Relaxed structures from a DFT study of Si at the coincidence interface of Rh(111) with N-terminated WC-type TaN(0001)

They can include metastable forms and reference structures, such as a clean host or a free molecule. Learned potentials proposed many of the starting structures, and made any amorphous part.

A periodic cell (N52Rh95SiTa39), relaxed in r2SCAN with the first 42 atoms held:
187
Lattice="10.7495 0 0 -5.3747 9.3093 0 -5.3747 3.1031 22.7178" pbc="T T T"
Ta 5.364 3.093 19.242
Ta -2.479 3.802 19.221
Ta 3.282 5.258 19.212
Ta -4.564 5.951 19.209
Ta -1.654 6.655 19.212
Ta 1.223 7.398 19.221
Ta -6.622 8.13 19.209
Ta -3.706 8.823 19.209
Ta -0.821 9.541 19.242
Ta -8.687 10.27 19.242
Ta -5.771 10.991 19.212
Ta -2.888 11.704 19.221
Ta 0.41 4.532 19.253
N -2.947 5.473 20.343
N 2.905 6.968 20.343
N -4.964 7.635 20.312
N -4.101 10.463 20.343
N -0.821 3.292 20.441
N 2.099 4.085 20.441
N -5.826 4.811 20.35
N -0.047 6.218 20.441
N -2.087 8.3 20.35
N 0.832 9.041 20.45
N -6.979 9.793 20.35
N -1.27 11.221 20.45
N -9.081 11.952 20.45
Rh 0.444 7.637 22.11
Rh -7.671 12.317 22.11
Rh -2.291 12.259 22.11
Rh 1.814 5.198 22.228
Rh -6.22 5.251 22.236
Rh -3.533 5.37 22.234
Rh -0.868 5.414 22.228
Rh -7.641 7.527 22.234
Rh -2.272 7.739 22.236
Rh -9.038 9.901 22.182
Rh -6.401 9.914 22.236
Rh -3.719 10.006 22.234
Rh -0.965 10.03 22.182
Rh -10.265 12.283 22.182
Rh -5.089 12.293 22.228
Rh -4.964 7.635 22.28
Rh 0.444 1.425 1.691
Rh 3.118 1.441 1.673
Rh 5.785 1.428 1.699
Rh 8.491 1.414 1.683
Rh -0.926 3.74 1.71
Rh 7.128 3.731 1.674
Rh 1.763 3.77 1.71
Rh 4.443 3.78 1.683
Rh -2.298 6.054 1.691
Rh 0.392 6.083 1.71
Rh 3.082 6.114 1.691
Rh 5.769 6.072 1.658
Rh -3.604 8.402 1.658
Rh -0.956 8.4 1.683
Rh 1.732 8.421 1.674
Rh 4.439 8.429 1.658
Rh -0.941 0.648 3.868
Rh 1.757 0.649 3.875
Rh 4.445 0.659 3.87
Rh 7.12 0.653 3.871
Rh -2.284 2.976 3.872
Rh 0.412 2.973 3.884
Rh 3.103 2.977 3.872
Rh 5.788 2.974 3.871
Rh -3.626 5.306 3.875
Rh -0.941 5.308 3.885
Rh 1.758 5.313 3.884
Rh 4.448 5.303 3.867
Rh -4.964 7.635 3.859
Rh -2.276 7.643 3.868
Rh 0.409 7.642 3.872
Rh 3.099 7.64 3.875
Rh -0.939 2.211 6.067
Rh 1.766 2.208 6.071
Rh 4.457 2.189 6.11
Rh 7.105 2.198 6.112
Rh -2.284 4.519 6.072
Rh 0.408 4.532 6.069
Rh 3.092 4.525 6.067
Rh 5.771 4.52 6.069
Rh -3.622 6.847 6.056
Rh -0.927 6.859 6.067
Rh 1.743 6.87 6.071
Rh 4.429 6.865 6.056
Rh -4.956 9.194 6.055
Rh -2.263 9.182 6.069
Rh 0.413 9.208 6.11
Rh 3.092 9.203 6.069
Rh 0.372 1.42 8.244
Rh -2.267 6.121 8.244
Rh 3.123 6.058 8.243
Rh 5.788 6.079 8.236
Rh -3.62 8.416 8.235
Rh 4.434 8.41 8.235
Rh 3.101 1.414 8.278
Rh 8.406 1.445 8.278
Rh 1.749 3.71 8.257
Rh 4.458 3.692 8.277
Rh -0.973 3.782 8.257
Rh 7.111 3.763 8.278
Rh 0.45 6.105 8.257
Rh 1.765 8.423 8.277
Rh -0.888 8.459 8.277
Si 5.784 1.43 8.395
Rh 0.28 2.978 10.402
Rh 1.819 5.197 10.401
Rh 4.503 5.249 10.415
Rh -3.575 5.393 10.435
Rh -0.873 5.422 10.404
Rh -4.966 7.636 10.373
Rh 3.147 7.551 10.436
Rh -2.261 7.72 10.414
Rh -6.39 9.936 10.415
Rh -3.72 9.96 10.435
Rh 5.822 2.976 10.454
Rh 1.732 9.931 10.455
Rh -0.95 9.997 10.454
Rh 3.016 2.908 10.558
Rh -2.301 3.087 10.56
Rh 0.513 7.601 10.557
N 4.126 1.926 12.19
N 7.045 2.616 12.191
N -0.826 3.276 12.217
N 2.116 4.09 12.217
N -0.06 6.229 12.217
N 0.808 9.052 12.19
N 4.929 4.819 12.301
N -2.945 5.477 12.313
N 2.907 6.964 12.313
N -4.965 7.634 12.344
N -2.099 8.301 12.301
N -6.975 9.783 12.301
N -4.106 10.462 12.313
Ta 2.493 2.398 13.43
Ta 5.37 3.096 13.409
Ta -2.48 3.796 13.431
Ta 0.41 4.532 13.39
Ta 3.279 5.259 13.443
Ta -4.564 5.947 13.447
Ta -1.654 6.653 13.443
Ta 1.217 7.403 13.43
Ta -6.628 8.132 13.447
Ta -3.703 8.826 13.446
Ta -0.827 9.545 13.409
Ta 2.062 10.263 13.409
Ta -5.769 10.993 13.443
N -3.724 2.612 14.901
N -0.821 3.339 14.912
N 2.059 4.063 14.912
N 4.953 4.761 14.927
N -2.899 5.464 14.932
N -0.008 6.194 14.911
N 2.871 6.931 14.932
N -4.965 7.635 14.938
N -2.06 8.352 14.926
N 0.814 9.072 14.901
N -7.038 9.792 14.927
N -4.118 10.51 14.932
N -1.236 11.221 14.9
Ta 2.483 2.388 16.326
Ta 5.372 3.097 16.326
Ta -2.483 3.809 16.326
Ta 0.41 4.532 16.325
Ta 3.297 5.251 16.327
Ta -4.554 5.957 16.327
Ta -1.657 6.672 16.327
Ta 1.23 7.399 16.326
Ta -6.623 8.118 16.328
Ta -3.717 8.83 16.327
Ta -0.828 9.547 16.326
Ta 2.061 10.261 16.326
Ta -5.785 10.981 16.327
N -0.82 3.338 17.74
N 2.059 4.064 17.74
N 4.951 4.763 17.728
N -2.9 5.466 17.722
N -0.008 6.194 17.74
N 2.874 6.931 17.722
N -4.964 7.635 17.715
N -2.06 8.348 17.728
N -7.035 9.793 17.728
N -4.118 10.508 17.722
N -3.724 2.614 17.751
N 0.817 9.071 17.75
N -1.237 11.22 17.75

A periodic cell (N52Rh95SiTa39), relaxed in r2SCAN with the first 42 atoms held:
187
Lattice="10.7495 0 0 -5.3747 9.3093 0 -5.3747 3.1031 22.7178" pbc="T T T"
Ta 5.364 3.093 19.242
Ta -2.479 3.802 19.221
Ta 3.282 5.258 19.212
Ta -4.564 5.951 19.209
Ta -1.654 6.655 19.212
Ta 1.223 7.398 19.221
Ta -6.622 8.13 19.209
Ta -3.706 8.823 19.209
Ta -0.821 9.541 19.242
Ta -8.687 10.27 19.242
Ta -5.771 10.991 19.212
Ta -2.888 11.704 19.221
Ta 0.41 4.532 19.253
N -2.947 5.473 20.343
N 2.905 6.968 20.343
N -4.964 7.635 20.312
N -4.101 10.463 20.343
N -0.821 3.292 20.441
N 2.099 4.085 20.441
N -5.826 4.811 20.35
N -0.047 6.218 20.441
N -2.087 8.3 20.35
N 0.832 9.041 20.45
N -6.979 9.793 20.35
N -1.27 11.221 20.45
N -9.081 11.952 20.45
Rh 0.444 7.637 22.11
Rh -7.671 12.317 22.11
Rh -2.291 12.259 22.11
Rh 1.814 5.198 22.228
Rh -6.22 5.251 22.236
Rh -3.533 5.37 22.234
Rh -0.868 5.414 22.228
Rh -7.641 7.527 22.234
Rh -2.272 7.739 22.236
Rh -9.038 9.901 22.182
Rh -6.401 9.914 22.236
Rh -3.719 10.006 22.234
Rh -0.965 10.03 22.182
Rh -10.265 12.283 22.182
Rh -5.089 12.293 22.228
Rh -4.964 7.635 22.28
Rh 5.76 6.079 1.649
Rh 4.428 8.436 1.646
Rh 0.434 1.43 1.685
Rh 3.109 1.45 1.669
Rh 5.776 1.435 1.689
Rh 8.482 1.421 1.681
Rh -0.932 3.748 1.699
Rh 7.121 3.737 1.67
Rh 1.749 3.778 1.699
Rh 4.434 3.786 1.68
Rh -2.31 6.063 1.683
Rh 0.381 6.086 1.697
Rh 3.069 6.118 1.684
Rh -3.615 8.412 1.659
Rh -0.967 8.409 1.677
Rh 1.72 8.427 1.67
Rh -4.978 7.644 3.844
Rh -0.957 0.653 3.855
Rh 1.741 0.658 3.863
Rh 4.43 0.672 3.862
Rh 7.107 0.662 3.862
Rh -2.304 2.983 3.87
Rh 0.389 2.983 3.87
Rh 3.091 2.987 3.865
Rh 5.772 2.988 3.863
Rh -3.644 5.317 3.866
Rh -0.962 5.32 3.868
Rh 1.74 5.322 3.873
Rh 4.433 5.314 3.853
Rh 3.085 7.649 3.854
Rh -2.296 7.658 3.853
Rh 0.395 7.658 3.863
Rh 1.736 2.196 6.024
Rh 0.378 4.541 6.036
Rh 3.07 4.541 6.042
Rh -3.64 6.87 6.05
Rh -0.977 6.885 6.013
Rh 1.724 6.885 6.043
Rh 4.438 6.889 6.003
Rh -4.977 9.2 6.046
Rh -0.96 2.213 6.051
Rh 4.413 2.219 6.089
Rh 7.096 2.217 6.087
Rh -2.308 4.536 6.06
Rh 5.751 4.542 6.067
Rh -2.29 9.202 6.068
Rh 0.389 9.204 6.089
Rh 3.074 9.206 6.063
Rh 0.34 1.43 8.23
Rh 1.684 3.735 8.207
Rh -1.019 3.776 8.233
Rh -2.289 6.148 8.232
Rh 0.371 6.123 8.175
Rh 3.119 6.082 8.181
Rh 5.773 6.108 8.228
Rh -3.637 8.444 8.248
Rh 4.412 8.412 8.228
Rh 5.738 1.445 8.278
Rh 8.402 1.444 8.273
Rh 3.042 1.466 8.281
Rh 4.402 3.745 8.285
Rh 7.079 3.792 8.275
Rh 1.738 8.422 8.282
Rh -0.939 8.457 8.277
Si 1.747 5.362 9.963
Rh 0.198 2.981 10.416
Rh -0.868 5.343 10.368
Rh 4.499 5.287 10.422
Rh -3.578 5.412 10.432
Rh 3.121 7.522 10.421
Rh -4.977 7.664 10.385
Rh -2.235 7.737 10.428
Rh -6.426 9.94 10.412
Rh -3.739 10.038 10.422
Rh 5.77 3.012 10.482
Rh -2.369 3.06 10.527
Rh 1.645 9.893 10.504
Rh -1.054 10.126 10.518
Rh 2.796 3.252 10.589
Rh 0.543 7.454 10.578
N 4.147 1.887 12.233
N 7.048 2.62 12.191
N -0.79 3.28 12.236
N -0.025 6.207 12.234
N 0.848 9.049 12.212
N 2.104 4.033 12.315
N 4.941 4.814 12.303
N -2.935 5.477 12.309
N 2.942 6.934 12.327
N -4.956 7.632 12.348
N -2.075 8.321 12.3
N -6.963 9.777 12.309
N -4.086 10.458 12.326
Ta 2.507 2.38 13.449
Ta 5.387 3.092 13.424
Ta -2.462 3.793 13.428
Ta 0.417 4.531 13.426
Ta -1.643 6.652 13.434
Ta 1.242 7.388 13.435
Ta -0.801 9.535 13.42
Ta 2.079 10.261 13.416
Ta 3.297 5.238 13.466
Ta -4.547 5.938 13.451
Ta -6.617 8.121 13.453
Ta -3.698 8.81 13.451
Ta -5.759 10.983 13.452
N -3.714 2.611 14.904
N -0.818 3.332 14.919
N 2.07 4.054 14.945
N 4.968 4.754 14.933
N -2.887 5.462 14.931
N -0.001 6.194 14.921
N 2.883 6.924 14.941
N -4.955 7.63 14.943
N -2.054 8.345 14.927
N 0.829 9.065 14.91
N -7.03 9.787 14.933
N -4.116 10.5 14.94
N -1.221 11.213 14.918
Ta 2.49 2.383 16.338
Ta 5.381 3.092 16.332
Ta -2.477 3.806 16.328
Ta 0.416 4.527 16.336
Ta 3.306 5.246 16.337
Ta -4.545 5.953 16.33
Ta -1.65 6.669 16.328
Ta 1.237 7.395 16.331
Ta -6.616 8.114 16.331
Ta -3.711 8.824 16.33
Ta -0.82 9.541 16.331
Ta 2.069 10.258 16.33
Ta -5.781 10.976 16.332
N -0.817 3.336 17.744
N 2.063 4.061 17.746
N 4.957 4.761 17.732
N -2.895 5.464 17.723
N -0.005 6.192 17.743
N 2.879 6.93 17.725
N -4.959 7.632 17.717
N -2.055 8.345 17.73
N -7.031 9.79 17.73
N -4.114 10.503 17.726
N -3.719 2.612 17.753
N 0.821 9.068 17.753
N -1.231 11.216 17.755

A periodic cell (N52Rh95SiTa39), relaxed in r2SCAN with the first 42 atoms held:
187
Lattice="10.7495 0 0 -5.3747 9.3093 0 -5.3747 3.1031 22.7178" pbc="T T T"
Ta 5.364 3.093 19.242
Ta -2.479 3.802 19.221
Ta 3.282 5.258 19.212
Ta -4.564 5.951 19.209
Ta -1.654 6.655 19.212
Ta 1.223 7.398 19.221
Ta -6.622 8.13 19.209
Ta -3.706 8.823 19.209
Ta -0.821 9.541 19.242
Ta -8.687 10.27 19.242
Ta -5.771 10.991 19.212
Ta -2.888 11.704 19.221
Ta 0.41 4.532 19.253
N -2.947 5.473 20.343
N 2.905 6.968 20.343
N -4.964 7.635 20.312
N -4.101 10.463 20.343
N -0.821 3.292 20.441
N 2.099 4.085 20.441
N -5.826 4.811 20.35
N -0.047 6.218 20.441
N -2.087 8.3 20.35
N 0.832 9.041 20.45
N -6.979 9.793 20.35
N -1.27 11.221 20.45
N -9.081 11.952 20.45
Rh 0.444 7.637 22.11
Rh -7.671 12.317 22.11
Rh -2.291 12.259 22.11
Rh 1.814 5.198 22.228
Rh -6.22 5.251 22.236
Rh -3.533 5.37 22.234
Rh -0.868 5.414 22.228
Rh -7.641 7.527 22.234
Rh -2.272 7.739 22.236
Rh -9.038 9.901 22.182
Rh -6.401 9.914 22.236
Rh -3.719 10.006 22.234
Rh -0.965 10.03 22.182
Rh -10.265 12.283 22.182
Rh -5.089 12.293 22.228
Rh -4.964 7.635 22.28
Rh 0.445 1.413 1.689
Rh 3.118 1.433 1.677
Rh 5.785 1.419 1.691
Rh 8.493 1.403 1.684
Rh -0.916 3.73 1.708
Rh 7.13 3.72 1.682
Rh 1.761 3.764 1.703
Rh 4.442 3.77 1.684
Rh -2.293 6.048 1.696
Rh 0.395 6.07 1.705
Rh 3.081 6.103 1.692
Rh 5.768 6.062 1.656
Rh -3.603 8.392 1.656
Rh -0.952 8.39 1.684
Rh 1.731 8.412 1.677
Rh 4.439 8.418 1.657
Rh -0.935 0.63 3.866
Rh 1.759 0.63 3.873
Rh 4.441 0.642 3.869
Rh 7.123 0.635 3.869
Rh -2.281 2.958 3.876
Rh 0.414 2.955 3.881
Rh 3.106 2.954 3.878
Rh 5.79 2.961 3.862
Rh -3.625 5.291 3.87
Rh -0.938 5.29 3.883
Rh 1.76 5.292 3.888
Rh 4.45 5.285 3.868
Rh -4.96 7.617 3.86
Rh -2.278 7.624 3.862
Rh 0.41 7.626 3.88
Rh 3.104 7.621 3.874
Rh -0.932 2.187 6.062
Rh 1.772 2.167 6.088
Rh 4.427 2.163 6.112
Rh 7.121 2.183 6.087
Rh -2.281 4.499 6.076
Rh 0.411 4.502 6.066
Rh 3.092 4.501 6.064
Rh 5.776 4.494 6.069
Rh -3.617 6.825 6.052
Rh -0.934 6.835 6.062
Rh 1.747 6.842 6.075
Rh 4.441 6.838 6.054
Rh -4.952 9.161 6.055
Rh -2.266 9.177 6.093
Rh 0.413 9.164 6.086
Rh 3.098 9.178 6.074
Rh 0.386 1.388 8.246
Rh 3.122 6.015 8.244
Rh -2.259 6.096 8.239
Rh 5.791 6.057 8.235
Rh -3.596 8.421 8.243
Rh 4.441 8.374 8.234
Rh 5.776 1.396 8.263
Rh 8.444 1.411 8.273
Rh 1.765 3.648 8.264
Rh -0.953 3.747 8.254
Rh 4.432 3.674 8.273
Rh 7.114 3.744 8.277
Rh 0.463 6.058 8.257
Rh -0.911 8.407 8.269
Rh 1.771 8.375 8.282
Si 3.09 1.385 8.38
Rh 0.283 2.925 10.419
Rh 1.839 5.122 10.44
Rh 4.502 5.234 10.42
Rh -3.565 5.357 10.414
Rh -0.856 5.36 10.392
Rh 3.128 7.516 10.415
Rh -4.974 7.602 10.377
Rh -2.251 7.665 10.43
Rh -6.393 9.897 10.414
Rh -3.722 9.917 10.436
Rh -0.958 9.946 10.419
Rh 3.083 2.851 10.468
Rh -2.301 3.048 10.537
Rh 5.821 2.951 10.498
Rh 1.723 9.886 10.496
Rh 0.502 7.55 10.556
N 4.115 1.931 12.174
N 7.038 2.639 12.198
N -0.828 3.296 12.224
N 2.07 4.136 12.247
N -0.053 6.252 12.215
N 0.83 9.067 12.205
N 4.932 4.836 12.307
N -2.959 5.485 12.307
N 2.906 6.986 12.315
N -4.967 7.645 12.345
N -2.095 8.336 12.289
N -6.972 9.79 12.305
N -4.095 10.5 12.304
Ta 2.49 2.425 13.421
Ta 5.361 3.108 13.41
Ta -2.482 3.811 13.428
Ta 0.393 4.55 13.405
Ta 3.279 5.274 13.44
Ta -1.663 6.675 13.435
Ta 1.215 7.418 13.431
Ta -3.708 8.845 13.438
Ta -0.825 9.565 13.405
Ta 2.065 10.28 13.414
Ta -5.769 11.005 13.442
Ta -4.563 5.966 13.454
Ta -6.625 8.144 13.456
N -3.726 2.624 14.903
N -0.825 3.349 14.915
N 2.057 4.076 14.918
N 4.95 4.771 14.929
N -2.9 5.478 14.931
N -0.015 6.21 14.912
N 2.871 6.941 14.934
N -4.965 7.647 14.941
N -2.064 8.365 14.919
N 0.813 9.084 14.904
N -7.038 9.803 14.929
N -4.121 10.523 14.928
N -1.238 11.232 14.896
Ta 2.482 2.397 16.324
Ta 5.37 3.105 16.326
Ta -2.485 3.817 16.326
Ta 0.408 4.541 16.328
Ta 3.296 5.259 16.328
Ta -4.555 5.965 16.328
Ta -1.659 6.682 16.325
Ta 1.228 7.407 16.327
Ta -6.624 8.127 16.33
Ta -3.718 8.839 16.325
Ta -0.83 9.555 16.324
Ta 2.059 10.27 16.328
Ta -5.787 10.989 16.327
N -0.821 3.343 17.741
N 2.058 4.068 17.74
N 4.95 4.768 17.729
N -2.901 5.471 17.722
N -0.01 6.2 17.741
N 2.873 6.937 17.723
N -4.964 7.641 17.715
N -2.061 8.354 17.727
N -7.035 9.799 17.729
N -4.118 10.513 17.721
N -1.238 11.224 17.75
N -3.725 2.62 17.751
N 0.815 9.076 17.75

A periodic cell (N52Rh96SiTa39), relaxed in r2SCAN with the first 42 atoms held:
188
Lattice="10.7495 0 0 -5.3747 9.3093 0 -5.3747 3.1031 22.7178" pbc="T T T"
Ta 5.364 3.093 19.242
Ta -2.479 3.802 19.221
Ta 3.282 5.258 19.212
Ta -4.564 5.951 19.209
Ta -1.654 6.655 19.212
Ta 1.223 7.398 19.221
Ta -6.622 8.13 19.209
Ta -3.706 8.823 19.209
Ta -0.821 9.541 19.242
Ta -8.687 10.27 19.242
Ta -5.771 10.991 19.212
Ta -2.888 11.704 19.221
Ta 0.41 4.532 19.253
N -2.947 5.473 20.343
N 2.905 6.968 20.343
N -4.964 7.635 20.312
N -4.101 10.463 20.343
N -0.821 3.292 20.441
N 2.099 4.085 20.441
N -5.826 4.811 20.35
N -0.047 6.218 20.441
N -2.087 8.3 20.35
N 0.832 9.041 20.45
N -6.979 9.793 20.35
N -1.27 11.221 20.45
N -9.081 11.952 20.45
Rh 0.444 7.637 22.11
Rh -7.671 12.317 22.11
Rh -2.291 12.259 22.11
Rh 1.814 5.198 22.228
Rh -6.22 5.251 22.236
Rh -3.533 5.37 22.234
Rh -0.868 5.414 22.228
Rh -7.641 7.527 22.234
Rh -2.272 7.739 22.236
Rh -9.038 9.901 22.182
Rh -6.401 9.914 22.236
Rh -3.719 10.006 22.234
Rh -0.965 10.03 22.182
Rh -10.265 12.283 22.182
Rh -5.089 12.293 22.228
Rh -4.964 7.635 22.28
Rh 5.773 6.098 1.638
Rh -3.596 8.429 1.633
Rh 4.445 8.459 1.637
Rh 8.495 1.44 1.673
Rh 0.45 1.453 1.669
Rh 3.125 1.471 1.656
Rh 5.789 1.453 1.68
Rh -0.923 3.765 1.689
Rh 1.763 3.8 1.686
Rh 4.448 3.807 1.667
Rh 7.133 3.753 1.663
Rh -2.3 6.08 1.669
Rh 0.389 6.104 1.685
Rh 3.083 6.141 1.671
Rh -0.959 8.427 1.663
Rh 1.732 8.448 1.656
Rh -0.931 0.694 3.839
Rh 1.762 0.681 3.823
Rh 4.451 0.706 3.843
Rh 7.132 0.7 3.848
Rh 0.411 3.014 3.847
Rh 3.116 3.021 3.837
Rh 5.795 3.021 3.847
Rh -3.623 5.347 3.848
Rh -0.949 5.355 3.849
Rh 1.759 5.363 3.842
Rh 4.459 5.351 3.826
Rh -4.946 7.684 3.809
Rh -2.266 7.684 3.84
Rh 0.412 7.696 3.835
Rh 3.111 7.694 3.828
Rh -2.282 3.019 3.86
Rh 4.501 6.936 5.946
Rh 1.791 2.212 5.959
Rh -0.93 2.27 6.036
Rh -2.291 4.588 6.045
Rh 0.389 4.612 5.981
Rh 3.093 4.595 5.997
Rh 5.776 4.596 6.049
Rh -3.606 6.922 6.008
Rh -0.931 6.927 6.023
Rh 1.738 6.941 5.984
Rh -2.258 9.239 6.032
Rh -4.947 9.253 6.016
Rh 0.414 9.264 6.048
Rh 3.105 9.266 6.039
Rh 4.441 2.269 6.067
Rh 7.127 2.272 6.071
Rh 1.557 3.681 8.028
Rh 3.159 6.37 8.025
Rh 0.362 1.466 8.22
Rh 4.471 3.802 8.223
Rh -1.001 3.876 8.235
Rh -2.25 6.204 8.203
Rh 0.477 6.177 8.201
Rh 5.82 6.176 8.21
Rh -3.614 8.494 8.205
Rh -0.911 8.512 8.223
Rh 1.772 8.543 8.217
Rh 4.481 8.528 8.213
Rh 3.079 1.487 8.267
Rh 5.78 1.518 8.251
Rh 8.451 1.537 8.264
Rh 7.118 3.856 8.268
Si 2.7 4.814 9.472
Rh 0.338 3.156 10.358
Rh -3.498 5.461 10.405
Rh -0.869 5.571 10.362
Rh -4.938 7.713 10.374
Rh 3.162 7.677 10.368
Rh -2.264 7.809 10.389
Rh 0.461 7.812 10.384
Rh -6.354 10.036 10.435
Rh -3.723 10.041 10.409
Rh 5.879 3.038 10.491
Rh 4.632 5.366 10.533
Rh 1.775 10.016 10.483
Rh -0.94 10.082 10.477
Rh -2.238 3.165 10.559
Rh 2.98 2.912 10.693
Rh 1.66 5.57 11.25
N 4.141 1.859 12.24
N 7.033 2.597 12.198
N -0.818 3.258 12.231
N 0.823 9.001 12.192
N -2.967 5.45 12.326
N -0.133 6.088 12.29
N 2.911 6.945 12.301
N -4.972 7.608 12.347
N -2.112 8.258 12.317
N -6.985 9.754 12.295
N -4.103 10.414 12.33
N 2.122 3.925 12.385
N 4.934 4.776 12.361
Ta 5.373 3.055 13.441
Ta -2.484 3.761 13.431
Ta -0.816 9.481 13.419
Ta 2.055 10.225 13.414
Ta -5.777 10.953 13.446
Ta 2.505 2.297 13.488
Ta 0.411 4.472 13.484
Ta 3.277 5.218 13.518
Ta -4.569 5.924 13.477
Ta -1.682 6.625 13.46
Ta 1.213 7.353 13.455
Ta -6.624 8.111 13.453
Ta -3.717 8.782 13.474
N -3.726 2.586 14.909
N -0.832 3.303 14.932
N -2.904 5.441 14.945
N -0.008 6.164 14.949
N 2.865 6.906 14.949
N -2.061 8.319 14.945
N 0.815 9.039 14.912
N -7.041 9.765 14.931
N -1.226 11.183 14.932
N 2.063 4.032 14.981
N 4.951 4.738 14.958
N -4.971 7.612 14.953
N -4.125 10.475 14.956
Ta 5.373 3.074 16.342
Ta -2.487 3.787 16.335
Ta -4.555 5.938 16.342
Ta -1.658 6.651 16.34
Ta 1.228 7.378 16.338
Ta -6.627 8.098 16.334
Ta -3.72 8.807 16.34
Ta -0.827 9.522 16.336
Ta 2.06 10.24 16.331
Ta -5.79 10.957 16.336
Ta 2.483 2.364 16.353
Ta 0.407 4.509 16.357
Ta 3.298 5.232 16.355
N -0.826 3.322 17.749
N 4.953 4.749 17.74
N -2.901 5.451 17.728
N 2.873 6.922 17.73
N -4.967 7.622 17.721
N -2.061 8.335 17.735
N -7.038 9.78 17.731
N -4.122 10.491 17.731
N -3.724 2.6 17.755
N 2.058 4.05 17.757
N -0.01 6.183 17.75
N 0.817 9.058 17.755
N -1.234 11.204 17.76
